Relaxed structures: P4132 Ta3Al2C(110) on R-3m RbDyS2(0001)

2 cells of Ta3Al2C(110) on 10 of RbDyS2(0001), with [001] along [1-100]; the film is strained by +1.4% and −0.6% in the plane and +0.0% along its normal. The learned potential PET-MAD placed the film on the substrate, for up to three pairs of terminations. DFT then relaxed up to 6 Å on each side of the interface, with the rest of the substrate held and the rest of the film rigid, and the same atoms of each slab alone.

The interface (48 Al, 24 C, 30 Dy, 30 Rb, 60 S and 72 Ta atoms), relaxed in r2SCAN+rVV10:
264
Lattice="-6.0619 -3.4999 0 10.1032 -17.4993 0 0 0 53.76" pbc="T T F"
Rb 6.036 -17.514 7.43
Rb 4.016 -14.014 7.43
Rb 1.995 -10.515 7.43
Rb -0.026 -7.015 7.43
Rb -2.046 -3.515 7.43
S 4.044 -18.662 9.504
S 2.023 -15.162 9.504
S 6.051 -15.17 9.479
S 0.002 -11.662 9.504
S 4.03 -11.67 9.479
S -2.018 -8.162 9.504
S 2.01 -8.171 9.479
S -4.039 -4.662 9.504
S -0.011 -4.671 9.479
S -2.032 -1.171 9.479
Dy 8.094 -16.327 10.941
Dy 6.073 -12.827 10.941
Dy 4.052 -9.327 10.941
Dy 2.032 -5.827 10.941
Dy 0.011 -2.328 10.941
Dy 4.018 -16.344 10.982
Dy 1.998 -12.844 10.982
Dy -0.023 -9.344 10.982
Dy -2.044 -5.844 10.982
Dy -4.064 -2.344 10.982
S 6.073 -17.49 12.449
S 10.086 -17.506 12.448
S 4.053 -13.99 12.449
S 8.066 -14.006 12.448
S 2.032 -10.49 12.449
S 6.045 -10.506 12.448
S 0.011 -6.99 12.449
S 4.024 -7.006 12.448
S -2.01 -3.49 12.449
S 2.004 -3.507 12.448
Rb 4.041 -18.666 14.758
Rb 2.021 -15.166 14.758
Rb 6.062 -15.166 14.758
Rb 0 -11.666 14.758
Rb 4.041 -11.666 14.758
Rb -2.021 -8.166 14.758
Rb 2.021 -8.166 14.758
Rb -4.041 -4.667 14.758
Rb 0 -4.667 14.758
Rb -2.021 -1.167 14.758
S 4.041 -16.333 17.092
S 8.083 -16.333 17.092
S 2.021 -12.833 17.092
S 6.062 -12.833 17.092
S 0 -9.333 17.092
S 4.041 -9.333 17.092
S -2.021 -5.833 17.092
S 2.021 -5.833 17.092
S -4.041 -2.333 17.092
S 0 -2.333 17.092
Dy 6.062 -17.499 18.563
Dy 4.041 -13.999 18.563
Dy 8.083 -13.999 18.563
Dy 2.021 -10.5 18.563
Dy 6.062 -10.5 18.563
Dy 0 -7 18.563
Dy 4.041 -7 18.563
Dy -2.021 -3.5 18.563
Dy 2.021 -3.5 18.563
Dy 0 0 18.563
S 4.041 -18.666 20.034
S 2.021 -15.166 20.034
S 6.062 -15.166 20.034
S 0 -11.666 20.034
S 4.041 -11.666 20.034
S -2.021 -8.166 20.034
S 2.021 -8.166 20.034
S -4.041 -4.667 20.034
S 0 -4.667 20.034
S -2.021 -1.167 20.034
Rb 4.041 -16.333 22.368
Rb 8.083 -16.333 22.368
Rb 2.021 -12.833 22.368
Rb 6.062 -12.833 22.368
Rb 0 -9.333 22.368
Rb 4.041 -9.333 22.368
Rb -2.021 -5.833 22.368
Rb 2.021 -5.833 22.368
Rb -4.041 -2.333 22.368
Rb 0 -2.333 22.368
S 2.042 -17.502 24.656
S 6.071 -17.508 24.67
S -0.007 -13.977 24.683
S 4.034 -13.997 24.66
S -2.01 -10.499 24.713
S 2.002 -10.491 24.713
S -4.026 -6.985 24.694
S 0.004 -7.011 24.701
S -6.04 -3.499 24.685
S -2.026 -3.503 24.689
Dy 6.083 -15.148 26.115
Dy 4.06 -11.662 26.149
Dy 4.048 -18.671 26.161
Dy 2.004 -15.187 26.15
Dy -0.025 -11.675 26.204
Dy -2.03 -8.16 26.203
Dy 2.037 -8.15 26.193
Dy -4.05 -4.672 26.204
Dy 0.022 -4.65 26.161
Dy -1.991 -1.163 26.151
S 6.071 -19.808 27.63
S 4.05 -16.32 27.577
S 8.104 -16.317 27.587
S 2.031 -12.869 27.577
S 6.071 -12.842 27.573
S -2.002 -5.819 27.621
S 2.034 -5.816 27.604
S -0.005 -2.327 27.635
S -0.004 -9.32 27.684
S 4.038 -9.348 27.68
Rb 6.116 -17.367 29.604
Rb 4.083 -13.983 29.672
Rb 1.967 -10.674 29.665
Rb 0.087 -6.87 29.739
Rb -2.045 -3.514 29.744
Al 2.043 -16.493 32.209
Al 6.337 -11.046 32.208
Al -3.014 -7.721 32.215
Al 1.266 -2.301 32.215
Ta 4.318 -18.642 32.507
Ta 9.082 -17.6 32.491
Ta -0.731 -9.882 32.492
Ta 4.041 -8.842 32.474
Al 6.441 -16.82 33.31
Ta 5.634 -13.958 33.285
Ta 2.725 -13.532 33.288
Al 1.922 -10.667 33.322
Al 1.395 -8.069 33.277
Ta 0.578 -5.205 33.28
Ta -2.325 -4.797 33.283
Al -3.139 -1.929 33.276
Al 3.956 -16.109 33.923
Al 4.405 -11.382 33.915
Al -1.09 -7.364 33.925
Al -0.658 -2.636 33.923
C 3.669 -19.879 34.029
C -1.377 -11.124 34.016
Ta 8.166 -14.82 34.371
Ta 0.191 -12.68 34.356
Ta 3.115 -6.069 34.362
Ta -4.861 -3.933 34.357
Ta 1.152 -15.498 34.816
Ta -3.902 -6.751 34.817
Ta 3.407 -8.889 35.246
Ta 4.953 -18.61 35.252
Ta 8.456 -17.645 35.251
C 6.314 -13.955 35.266
C 2.041 -13.538 35.269
Ta -0.1 -9.858 35.25
C 1.263 -5.209 35.263
C -3.01 -4.792 35.265
Ta 4.179 -13.749 35.734
Ta -0.872 -5 35.732
Ta 6.131 -16.017 36.108
Ta 2.227 -11.48 36.108
Ta 1.079 -7.267 36.104
Ta -2.823 -2.735 36.104
C 6.704 -18.126 36.505
Al 3.328 -16.525 36.476
Al 5.031 -10.974 36.473
C 1.653 -9.372 36.504
Al -1.724 -7.775 36.475
Al -0.02 -2.225 36.474
Al 8.779 -15.474 37.185
Al -0.419 -12.026 37.184
Al 3.727 -6.724 37.183
Al -5.47 -3.278 37.185
Ta 1.733 -14.146 37.343
Ta 6.627 -13.353 37.34
Ta -3.319 -5.396 37.341
Ta 1.575 -4.604 37.339
Ta 8.171 -18.28 38.134
Ta 5.239 -17.967 38.139
Ta 3.119 -9.53 38.134
Ta 0.187 -9.217 38.139
Al 4.487 -15.026 38.287
Al 3.876 -12.473 38.291
Al -0.564 -6.276 38.287
Al -1.176 -3.723 38.291
Al 6.905 -15.734 38.982
C 1.149 -15.501 38.979
Al 1.453 -11.764 38.986
Al 1.853 -6.985 38.982
C -3.903 -6.752 38.979
Al -3.599 -3.015 38.986
Ta 2.693 -17.053 39.379
Ta 5.664 -10.446 39.383
Ta -2.358 -8.304 39.379
Ta 0.612 -1.696 39.383
Ta 3.672 -19.873 39.782
Ta -1.379 -11.123 39.782
C 4.554 -17.901 40.23
Ta 2.437 -14.232 40.231
Ta 5.925 -13.269 40.23
C 3.803 -9.601 40.231
C -0.497 -9.151 40.23
Ta -2.615 -5.483 40.231
Ta 0.873 -4.519 40.23
C -1.249 -0.851 40.231
Ta 6.705 -18.125 40.68
Ta 1.654 -9.376 40.68
Ta 4.751 -15.867 41.079
Ta 3.612 -11.637 41.081
Ta -0.301 -7.117 41.079
Ta -1.439 -2.887 41.081
Al 7.57 -15.341 41.459
C 4.18 -13.753 41.485
Al 0.791 -12.162 41.46
Al 2.518 -6.591 41.459
C -0.872 -5.003 41.485
Al -4.26 -3.413 41.46
Al 2.085 -16.395 42.172
Al 6.27 -11.106 42.174
Al -2.967 -7.645 42.172
Al 1.218 -2.356 42.174
Ta 4.282 -18.553 42.31
Ta 9.131 -17.7 42.309
Ta -0.77 -9.803 42.31
Ta 4.08 -8.951 42.309
Ta 5.647 -13.904 43.109
Ta 2.709 -13.6 43.113
Ta 0.595 -5.154 43.109
Ta -2.343 -4.85 43.113
Al 6.399 -16.844 43.22
Al 1.961 -10.658 43.218
Al 1.348 -8.095 43.22
Al -3.09 -1.909 43.218
Al 3.97 -16.143 43.929
Al 4.386 -11.361 43.933
Al -1.081 -7.393 43.929
Al -0.665 -2.611 43.933
C 3.676 -19.878 44.013
C -1.376 -11.128 44.013
Ta 8.18 -14.83 44.339
Ta 0.178 -12.673 44.337
Ta 3.128 -6.08 44.339
Ta -4.874 -3.923 44.337
Ta 1.148 -15.502 44.779
Ta -3.904 -6.752 44.779
Ta 4.988 -18.594 45.175
Ta 8.418 -17.66 45.173
Ta -0.063 -9.844 45.175
Ta 3.366 -8.911 45.173
C 6.372 -14.007 45.302
C 1.98 -13.498 45.306
C 1.32 -5.258 45.302
C -3.071 -4.748 45.306
Ta 4.177 -13.755 45.559
Ta -0.874 -5.006 45.559
Ta 6.088 -16.053 45.853
Ta 2.271 -11.454 45.854
Ta 1.037 -7.303 45.853
Ta -2.781 -2.704 45.854
C 6.704 -18.128 46.299
Al 3.345 -16.615 46.348
Al 5.009 -10.887 46.349
C 1.653 -9.378 46.299
Al -1.707 -7.866 46.348
Al -0.042 -2.137 46.349

The strained slab of P4132 Ta3Al2C(110) alone (48 Al, 24 C and 72 Ta atoms), relaxed in r2SCAN+rVV10:
144
Lattice="-6.0619 -3.4999 0 10.1032 -17.4993 0 0 0 28" pbc="T T F"
Al 2.054 -16.439 6.932
Al 6.313 -11.045 6.932
Al -2.998 -7.689 6.932
Al 1.261 -2.294 6.932
Ta 4.357 -18.651 7.202
Ta 9.064 -17.589 7.201
Ta -0.695 -9.901 7.201
Ta 4.012 -8.838 7.201
Al 6.448 -16.808 7.962
Ta 5.641 -13.957 7.959
Ta 2.727 -13.531 7.961
Al 1.921 -10.678 7.966
Al 1.396 -8.059 7.962
Ta 0.59 -5.208 7.96
Ta -2.325 -4.782 7.961
Al -3.13 -1.928 7.966
Al 3.974 -16.114 8.63
Al 4.394 -11.375 8.63
Al -1.077 -7.364 8.63
Al -0.657 -2.625 8.63
C 3.679 -19.869 8.723
C -1.373 -11.119 8.723
Ta 8.164 -14.816 9.047
Ta 0.204 -12.672 9.049
Ta 3.113 -6.066 9.047
Ta -4.848 -3.922 9.049
Ta 1.153 -15.493 9.514
Ta -3.898 -6.744 9.514
Ta 4.961 -18.602 9.945
Ta 8.459 -17.635 9.944
C 6.317 -13.953 9.946
C 2.051 -13.534 9.948
Ta -0.091 -9.852 9.945
Ta 3.407 -8.886 9.944
C 1.265 -5.204 9.946
C -3.001 -4.785 9.948
Ta 4.184 -13.744 10.416
Ta -0.868 -4.994 10.416
Ta 6.133 -16.011 10.795
Ta 2.235 -11.477 10.796
Ta 1.081 -7.261 10.795
Ta -2.816 -2.727 10.796
C 6.709 -18.119 11.195
Al 3.329 -16.521 11.168
Al 5.039 -10.967 11.169
C 1.657 -9.369 11.195
Al -1.722 -7.771 11.168
Al -0.013 -2.217 11.169
Al 8.782 -15.467 11.872
Al -0.414 -12.02 11.874
Al 3.73 -6.718 11.872
Al -5.465 -3.27 11.874
Ta 1.737 -14.14 12.029
Ta 6.632 -13.348 12.027
Ta -3.315 -5.39 12.029
Ta 1.58 -4.599 12.027
Ta 8.175 -18.274 12.823
Ta 5.243 -17.962 12.828
Ta 3.124 -9.524 12.823
Ta 0.192 -9.212 12.828
Al 4.492 -15.02 12.976
Al 3.88 -12.467 12.979
Al -0.56 -6.271 12.976
Al -1.172 -3.718 12.979
Al 6.909 -15.729 13.671
C 1.154 -15.496 13.668
Al 1.457 -11.759 13.675
Al 1.858 -6.979 13.671
C -3.898 -6.746 13.668
Al -3.594 -3.009 13.675
Ta 2.698 -17.048 14.068
Ta 5.668 -10.44 14.071
Ta -2.354 -8.298 14.068
Ta 0.617 -1.691 14.071
Ta 3.677 -19.867 14.471
Ta -1.375 -11.117 14.471
C 4.559 -17.895 14.919
Ta 2.441 -14.227 14.92
Ta 5.929 -13.263 14.919
C 3.808 -9.595 14.92
C -0.493 -9.145 14.919
Ta -2.611 -5.477 14.92
Ta 0.877 -4.514 14.919
C -1.244 -0.845 14.92
Ta 6.71 -18.12 15.369
Ta 1.658 -9.37 15.369
Ta 4.755 -15.861 15.768
Ta 3.617 -11.632 15.77
Ta -0.296 -7.112 15.768
Ta -1.435 -2.882 15.77
Al 7.575 -15.335 16.148
Al 0.796 -12.157 16.149
Al 2.523 -6.585 16.148
Al -4.256 -3.407 16.149
C 4.185 -13.747 16.173
C -0.867 -4.997 16.173
Al 2.089 -16.389 16.861
Al 6.274 -11.1 16.863
Al -2.962 -7.639 16.861
Al 1.223 -2.351 16.863
Ta 4.287 -18.547 16.998
Ta 9.136 -17.695 16.998
Ta -0.765 -9.797 16.998
Ta 4.084 -8.945 16.998
Ta 5.651 -13.898 17.797
Ta 2.714 -13.594 17.802
Ta 0.6 -5.148 17.797
Ta -2.338 -4.844 17.802
Al 6.404 -16.839 17.909
Al 1.966 -10.653 17.907
Al 1.352 -8.089 17.909
Al -3.086 -1.903 17.907
Al 3.975 -16.137 18.618
Al 4.391 -11.355 18.622
Al -1.077 -7.388 18.618
Al -0.661 -2.606 18.622
C 3.68 -19.872 18.702
C -1.372 -11.122 18.702
Ta 8.184 -14.825 19.028
Ta 0.182 -12.667 19.026
Ta 3.133 -6.075 19.028
Ta -4.869 -3.918 19.026
Ta 1.152 -15.496 19.468
Ta -3.899 -6.747 19.468
Ta 4.993 -18.588 19.863
Ta 8.422 -17.655 19.862
Ta -0.059 -9.838 19.863
Ta 3.371 -8.905 19.862
C 6.377 -14.002 19.991
C 1.985 -13.492 19.994
C 1.325 -5.252 19.991
C -3.067 -4.743 19.994
Ta 4.182 -13.75 20.248
Ta -0.87 -5 20.248
Ta 6.093 -16.047 20.542
Ta 2.275 -11.448 20.542
Ta 1.041 -7.297 20.542
Ta -2.776 -2.699 20.542
C 6.709 -18.122 20.988
Al 3.35 -16.61 21.037
Al 5.014 -10.881 21.037
C 1.657 -9.372 20.988
Al -1.702 -7.86 21.037
Al -0.038 -2.131 21.037
